Relaxed structures from a DFT study of a C dangling bond (backed by three Si, a C adatom over a second-layer C) near the interface of SiO2 on the polar faces of 4H-SiC

They can include metastable forms and reference structures, such as a clean host or a free molecule. Learned potentials proposed many of the starting structures, and made any amorphous part.

A periodic cell (C182H15O126Si240, charge -1), relaxed in HSE06:
563
Lattice="10.6704 11.089 0 -11.524 11.089 0 -0.8096 0.6209 25.9901" pbc="T T T"
C 4.058 4.633 0.514
C 3.631 15.722 0.514
C 3.166 7.624 0.638
C 2.739 18.713 0.638
C 0.969 5.3 0.735
C -4.944 6.862 0.713
C 6.153 6.863 0.714
C -2.826 9.032 0.711
C 8.271 9.032 0.711
C -3.561 12.136 0.743
C 7.536 12.136 0.745
C -6.589 12.721 0.657
C 4.508 12.722 0.66
C 0.542 16.389 0.734
C 1.887 2.381 0.774
C -1.083 3.052 0.804
C -1.913 6.068 0.816
C 0.182 8.29 0.816
C -5.792 9.817 0.791
C 5.305 9.817 0.792
C -8.78 10.561 0.772
C 2.317 10.561 0.773
C -0.673 11.203 0.778
C 10.424 11.203 0.78
C 1.46 13.47 0.773
C -1.51 14.141 0.802
C -4.493 14.979 0.789
C 6.605 14.979 0.79
C -2.341 17.157 0.816
C -0.246 19.379 0.816
Si 2.751 5.851 1.182
Si -7.896 13.985 1.244
Si 3.2 13.986 1.245
Si 2.323 16.941 1.182
Si -6.223 8.086 1.342
Si 4.874 8.086 1.343
Si -4.064 10.327 1.282
Si 7.033 10.327 1.284
Si -5.789 16.218 1.304
Si 5.307 16.218 1.304
Si 0.607 3.579 1.399
Si -2.361 4.32 1.402
Si -0.227 6.585 1.448
Si -3.245 7.322 1.357
Si 1.894 8.819 1.355
Si -1.117 9.5 1.387
Si -7.063 11.043 1.372
Si 4.034 11.043 1.373
Si -10.065 11.751 1.394
Si 1.032 11.751 1.394
Si -4.927 13.264 1.363
Si 6.17 13.265 1.364
Si 0.18 14.668 1.398
Si -2.788 15.409 1.401
Si -0.654 17.674 1.447
Si -3.672 18.411 1.358
Si 1.467 19.908 1.355
Si -1.544 20.589 1.388
Si -1.892 12.454 1.51
Si 9.205 12.454 1.512
C 2.75 5.842 3.131
C 2.323 16.931 3.131
C -3.223 7.319 3.239
C -6.221 8.072 3.223
C 4.876 8.072 3.224
C 1.904 8.805 3.24
C -4.064 10.313 3.198
C 7.033 10.313 3.199
C -7.063 11.036 3.248
C 4.034 11.036 3.249
C -4.931 13.24 3.244
C 6.167 13.24 3.246
C -7.904 13.986 3.169
C 3.193 13.986 3.169
C -5.798 16.2 3.201
C 5.299 16.2 3.202
C -3.65 18.408 3.239
C 1.477 19.894 3.239
C 0.619 3.608 3.273
C -2.362 4.357 3.271
C -0.222 6.571 3.298
C -1.099 9.521 3.266
C -10.056 11.756 3.27
C 1.041 11.756 3.269
C -1.922 12.476 3.341
C 9.175 12.477 3.343
C 0.192 14.697 3.272
C -2.789 15.446 3.27
C -0.649 17.66 3.297
C -1.526 20.61 3.266
Si 2.342 4.125 3.829
Si 4.447 6.341 3.83
Si -4.507 8.572 3.841
Si 6.59 8.572 3.841
Si -6.215 14.476 3.85
Si 1.914 15.214 3.828
Si 4.02 17.43 3.829
Si 0.21 1.895 3.93
Si -0.653 4.844 3.9
Si -3.661 5.595 3.86
Si 1.497 7.071 3.858
Si -1.517 7.804 3.894
Si -7.492 9.307 3.872
Si 3.606 9.307 3.873
Si 0.617 10.025 3.887
Si 8.725 10.75 3.907
Si -2.373 10.75 3.906
Si -5.354 11.518 3.868
Si 5.743 11.518 3.869
Si -8.339 12.267 3.864
Si 2.757 12.268 3.864
Si -0.217 12.984 3.929
Si -3.227 13.722 3.897
Si 7.871 13.722 3.898
Si 4.882 14.476 3.85
Si -1.08 15.933 3.899
Si -4.088 16.684 3.86
Si 1.07 18.16 3.857
Si -1.944 18.893 3.894
Si 0.19 21.114 3.888
C 2.344 4.125 5.736
C -3.657 5.596 5.748
C 4.452 6.343 5.729
C 1.493 7.072 5.75
C -4.508 8.565 5.737
C 6.588 8.566 5.737
C -6.212 14.469 5.746
C 4.885 14.469 5.747
C 1.917 15.214 5.735
C -4.084 16.685 5.746
C 4.026 17.432 5.729
C 1.067 18.162 5.748
C 0.2 1.897 5.8
C -0.655 4.849 5.774
C -1.514 7.807 5.773
C -7.491 9.304 5.762
C 3.606 9.304 5.763
C 0.62 10.029 5.777
C -2.374 10.753 5.781
C 8.723 10.754 5.783
C -5.355 11.505 5.756
C 5.742 11.505 5.757
C -8.34 12.262 5.762
C 2.757 12.261 5.762
C -0.227 12.986 5.798
C -3.228 13.72 5.772
C 7.869 13.72 5.774
C -1.082 15.938 5.772
C -1.941 18.896 5.772
C 0.194 21.118 5.778
Si 0.641 3.628 6.385
Si -2.37 4.361 6.376
Si 2.763 5.843 6.387
Si -0.216 6.578 6.374
Si -3.234 7.328 6.365
Si -6.213 8.067 6.374
Si 4.884 8.066 6.375
Si 1.907 8.797 6.393
Si -1.088 9.531 6.403
Si -4.083 10.277 6.4
Si 7.014 10.276 6.401
Si -7.06 11.026 6.395
Si 4.036 11.026 6.395
Si -10.042 11.756 6.408
Si 1.054 11.757 6.408
Si -1.946 12.484 6.389
Si 9.151 12.483 6.39
Si -4.939 13.226 6.381
Si 6.158 13.226 6.381
Si -7.911 13.981 6.391
Si 3.185 13.981 6.391
Si 0.213 14.718 6.384
Si -2.797 15.45 6.376
Si -5.795 16.2 6.364
Si 5.301 16.2 6.363
Si 2.335 16.932 6.386
Si -0.643 17.666 6.374
Si -3.661 18.416 6.365
Si 1.48 19.886 6.393
Si -1.514 20.619 6.404
C -2.366 4.358 8.25
C -0.211 6.582 8.246
C -3.236 7.333 8.237
C -2.793 15.447 8.247
C -5.798 16.202 8.241
C 5.299 16.201 8.242
C -0.638 17.671 8.243
C -3.664 18.422 8.235
C 0.646 3.628 8.258
C 2.76 5.842 8.28
C -6.211 8.064 8.264
C 4.887 8.064 8.266
C -9.19 8.797 8.279
C 1.908 8.797 8.279
C -1.086 9.535 8.282
C -4.083 10.28 8.287
C 7.014 10.28 8.287
C -7.062 11.021 8.286
C 4.035 11.021 8.287
C -10.044 11.759 8.292
C 1.053 11.759 8.291
C -1.948 12.479 8.255
C 9.15 12.48 8.258
C -4.943 13.214 8.257
C 6.154 13.215 8.26
C -7.91 13.975 8.285
C 3.187 13.974 8.284
C 0.219 14.718 8.255
C 2.332 16.931 8.279
C -1.513 20.624 8.283
Si -1.934 6.116 8.825
Si -4.534 14.946 8.837
Si 6.564 14.947 8.836
Si -2.361 17.206 8.825
Si -1.056 3.105 8.85
Si 1.055 5.346 8.913
Si -4.933 6.832 8.889
Si -7.909 7.565 8.918
Si 3.19 7.566 8.919
Si 0.199 8.302 8.903
Si -2.801 9.047 8.905
Si -5.788 9.785 8.924
Si 5.309 9.783 8.925
Si -8.764 10.522 8.918
Si 2.332 10.523 8.918
Si -11.761 11.265 8.91
Si -0.665 11.268 8.911
Si -3.649 12.009 8.92
Si 7.448 12.006 8.918
Si -6.639 12.742 8.944
Si 4.455 12.74 8.942
Si -9.612 13.49 8.927
Si 1.482 13.491 8.928
Si -1.482 14.194 8.85
Si -7.488 15.697 8.922
Si 3.606 15.697 8.919
Si 0.625 16.435 8.914
Si -5.358 17.919 8.894
Si -0.229 19.388 8.905
Si -3.227 20.133 8.908
C -1.044 3.092 10.707
C -1.934 6.121 10.67
C -1.467 14.178 10.7
C -4.545 14.934 10.678
C 6.556 14.936 10.683
C -2.36 17.214 10.664
C 1.053 5.342 10.818
C -4.931 6.83 10.782
C -7.904 7.567 10.818
C 3.194 7.567 10.82
C 0.195 8.294 10.788
C -2.802 9.045 10.795
C -5.788 9.783 10.823
C 5.31 9.782 10.825
C -8.769 10.523 10.801
C 2.329 10.523 10.801
C -11.765 11.273 10.796
C -0.669 11.274 10.795
C -3.645 12.012 10.823
C 7.452 12.011 10.824
C -9.615 13.498 10.828
C 1.481 13.499 10.826
C -7.483 15.698 10.822
C 3.612 15.697 10.82
C 0.625 16.431 10.816
C -5.357 17.918 10.785
C -0.233 19.382 10.788
C -3.229 20.131 10.796
C -6.643 12.739 10.865
C 4.453 12.738 10.866
Si -2.364 4.354 11.089
Si -2.792 15.443 11.079
Si -5.327 5.092 11.386
Si -0.256 6.561 11.396
Si -3.215 7.3 11.386
Si -9.202 8.798 11.418
Si 1.898 8.798 11.418
Si -1.083 9.545 11.394
Si -4.077 10.283 11.44
Si 7.021 10.276 11.441
Si -10.052 11.763 11.406
Si 1.044 11.765 11.406
Si 6.178 13.252 11.449
Si -5.745 16.179 11.4
Si -0.689 17.644 11.407
Si -3.64 18.38 11.401
Si -1.511 20.628 11.396
Si -1.51 1.424 11.453
Si 0.605 3.621 11.456
Si 2.768 5.841 11.455
Si -6.197 8.061 11.463
Si 4.904 8.056 11.467
Si -7.075 11 11.48
Si 4.022 10.996 11.48
Si -1.939 12.519 11.464
Si -4.914 13.256 11.463
Si -7.92 13.991 11.502
Si 3.171 13.989 11.5
Si 0.171 14.713 11.466
Si 2.334 16.931 11.453
C -2.358 4.337 12.811
C -2.783 15.425 12.791
C -5.281 5.08 13.264
C -0.286 6.53 13.293
C -3.197 7.268 13.278
C -9.219 8.794 13.289
C 1.878 8.794 13.29
C -1.081 9.555 13.259
C -4.078 10.28 13.325
C 7.019 10.279 13.326
C -10.049 11.765 13.261
C 1.05 11.765 13.259
C -5.701 16.167 13.268
C -0.714 17.614 13.294
C -3.622 18.351 13.284
C -1.508 20.645 13.26
C -1.515 1.451 13.424
C 0.564 3.625 13.405
C 2.786 5.857 13.356
C -6.179 8.054 13.401
C 4.921 8.051 13.405
C -7.079 10.979 13.399
C 4.02 10.978 13.401
C -1.94 12.539 13.418
C -4.901 13.265 13.378
C 6.194 13.267 13.377
C 0.137 14.715 13.4
C 2.356 16.946 13.352
C -7.942 14.01 13.458
C 3.156 14.008 13.457
Si -0.903 4.791 13.838
Si -3.46 5.436 13.785
Si -1.501 7.814 13.84
Si -3.851 16.487 13.846
Si -1.929 18.891 13.846
Si -2.742 2.879 13.867
Si -6.547 6.297 13.915
Si 4.567 6.288 13.921
Si 1.423 7.069 13.89
Si -10.482 10.042 13.878
Si 0.616 10.047 13.878
Si -2.366 10.784 13.921
Si 8.73 10.771 13.925
Si -3.154 14.008 13.913
Si -1.371 15.862 13.892
Si 0.983 18.155 13.887
Si 0.224 1.871 13.986
Si 2.25 4.195 14.038
Si -4.434 8.529 13.954
Si 6.672 8.515 13.957
Si -7.544 9.216 14.028
Si 3.557 9.21 14.03
Si -5.354 11.529 13.963
Si 5.743 11.517 13.962
Si -8.362 12.237 13.956
Si 2.731 12.233 13.957
Si -0.208 12.969 13.983
Si -6.165 14.504 13.961
Si 4.918 14.502 13.954
Si 1.809 15.281 14.032
C -2.379 4.405 15.125
H 1.258 7.141 15.337
C -2.793 15.468 15.27
H 0.841 18.231 15.336
O -6.304 6.162 15.544
O -1.561 7.941 15.47
O -10.427 10.213 15.522
O 0.664 10.214 15.522
O -1.974 19.049 15.473
O 0.422 1.655 15.647
O 4.793 6.16 15.551
O -4.106 8.558 15.584
O 6.992 8.57 15.588
O -7.77 8.941 15.648
O 3.319 8.939 15.647
O -2.363 10.51 15.55
O 8.733 10.517 15.555
O -5.476 11.527 15.579
O 5.634 11.548 15.58
O -8.576 12.118 15.586
O 2.525 12.107 15.587
O 0.009 12.753 15.639
O -6.031 14.71 15.592
O 5.08 14.719 15.585
O 1.984 4.485 15.653
O 1.576 15.571 15.651
Si -2.611 9.004 16.115
Si -3.035 20.092 16.12
H -2.397 4.445 16.21
Si -9.998 11.632 16.209
Si 1.092 11.637 16.209
Si -6.324 16.002 16.518
Si 4.75 16.003 16.512
H -0.71 1.764 17.074
Si 2.406 5.133 17.085
O 2.439 6.749 17.085
Si -8.029 8.246 17.105
Si 3.067 8.246 17.106
Si -5.324 11.843 17.142
Si 5.778 11.856 17.143
H -1.148 12.986 17.053
Si 1.964 16.227 17.084
O 2.009 17.841 17.081
O -4.106 12.865 17.337
O 7.012 12.876 17.332
O -7.645 15.654 17.394
O 3.447 15.667 17.403
O -4.833 5.271 17.648
O -2.351 8.947 17.684
O -6.662 12.546 17.746
O 4.448 12.58 17.736
O -5.28 16.392 17.678
O -2.782 20.045 17.69
O -6.578 8.183 17.8
O 4.519 8.201 17.796
O -9.881 11.495 17.811
O 1.218 11.493 17.811
O -1.085 1.558 17.939
O -5.056 10.405 17.856
O 6.038 10.428 17.869
O -1.516 12.695 17.897
O -9.025 9.099 18.057
O 2.067 9.093 18.06
O 1.509 4.594 18.323
O 1.078 15.692 18.325
Si -2.932 13.271 18.365
Si 8.176 13.252 18.384
O -2.387 3.784 18.518
Si -5.535 9.072 18.636
Si 5.56 9.084 18.639
O -2.859 14.865 18.601
O -2.161 6.487 18.709
O -2.587 17.592 18.75
Si -2.718 7.996 18.929
Si -9.623 10.324 18.928
Si 1.468 10.322 18.927
Si -3.149 19.095 18.939
O -4.328 8.078 19.039
O -4.758 19.186 19.046
Si -6.98 13.313 19.14
Si 4.105 13.321 19.138
Si -5.235 5.047 19.242
O -8.543 13.695 19.285
O 2.542 13.7 19.279
Si -5.673 16.14 19.261
O -6.054 14.58 19.422
O 5.027 14.59 19.429
Si -2.415 5.083 19.485
Si -2.864 16.185 19.512
Si 1.88 3.717 19.645
Si 1.44 14.812 19.646
H -6.277 5.957 19.708
O 0.061 10.023 19.654
O -3.324 12.503 19.75
H -6.739 17.017 19.741
O -0.358 21.118 19.659
O 7.754 12.551 19.781
O -6.241 9.556 19.992
O 4.847 9.563 19.994
O -3.892 5.235 20.128
O 0.518 3.024 20.185
O -8.589 10.662 20.151
O 2.498 10.665 20.153
O 0.078 14.125 20.181
O -4.342 16.361 20.158
O -2.059 8.603 20.259
O -6.57 12.258 20.286
O 4.519 12.261 20.275
O -2.502 19.727 20.265
O -1.324 4.87 20.65
Si -7.042 10.771 20.663
Si 4.045 10.777 20.663
O -1.77 15.975 20.685
Si -1.011 9.692 20.814
Si -1.435 20.794 20.817
O 2.431 4.658 20.876
O 2 15.748 20.877
Si -0.522 3.615 21.288
O -1.844 10.976 21.331
O 9.269 11.005 21.329
Si -2.85 12.251 21.259
Si 8.251 12.265 21.282
Si -0.966 14.707 21.287
O -1.567 2.483 21.738
O -1.997 13.555 21.724
O 1.06 6.699 21.767
O 0.629 17.788 21.77
O -0.241 9.008 22.067
O -0.669 20.104 22.069
Si 1.656 5.246 22.176
O -6.583 10.685 22.217
O 4.509 10.7 22.216
O -4.177 12.026 22.19
O 6.924 12.031 22.205
Si 1.22 16.331 22.177
O 0.408 4.225 22.487
O -0.023 15.307 22.488
Si 0.197 7.635 22.764
Si -0.232 18.727 22.764
Si -5.471 11.532 23.053
Si 5.624 11.535 23.061
O -1.12 6.789 23.225
O -1.55 17.886 23.228
O 2.533 5.492 23.514
O 2.102 16.579 23.515
O -6.297 12.658 23.84
O 4.804 12.663 23.849
O 0.718 19.014 24.05
O -2.265 4.463 24.131
O 1.146 7.922 24.051
O -2.692 15.553 24.13
O -7.402 14.789 24.244
O 3.694 14.79 24.245
O -1.339 2.034 24.34
O -6.027 5.997 24.326
O -7.166 8.188 24.288
O -4.425 8.25 24.305
O 3.932 8.187 24.288
O -4.928 10.656 24.288
O 6.165 10.652 24.289
O -1.766 13.123 24.338
O -6.451 17.085 24.327
O -4.851 19.338 24.306
O -8.717 10.12 24.354
O 2.379 10.117 24.353
O -2.384 10.378 24.362
O -11.097 11.253 24.355
O 0.001 11.254 24.354
O -8.894 12.673 24.385
O 2.206 12.671 24.385
O -2.814 21.47 24.361
Si -1.503 5.877 24.494
Si -1.931 16.968 24.492
Si -7.845 16.262 24.618
Si 3.248 16.263 24.617
Si -5.784 7.517 24.838
Si 5.314 7.517 24.838
Si -8.661 8.565 24.779
Si 2.437 8.564 24.78
Si -3.786 9.679 24.846
Si 7.311 9.678 24.848
Si -7.439 13.291 24.761
Si 3.657 13.294 24.766
Si -9.598 11.326 24.922
Si 1.5 11.325 24.922
Si -1.465 11.632 24.906
Si 9.632 11.631 24.909
Si -2.298 3.123 25.072
Si -2.726 14.213 25.069
O -0.097 5.666 25.314
O -0.525 16.756 25.313
O -2.54 6.765 25.374
O -4.075 13.234 25.359
O 7.024 13.233 25.36
O -2.968 17.855 25.375
H 0.994 3.01 25.67
H -0.647 8.865 25.712
H -6.631 10.449 25.689
H 4.465 10.449 25.69
H 0.568 14.099 25.669
H -5.272 15.587 25.686
H 5.825 15.587 25.686
H -1.074 19.954 25.712
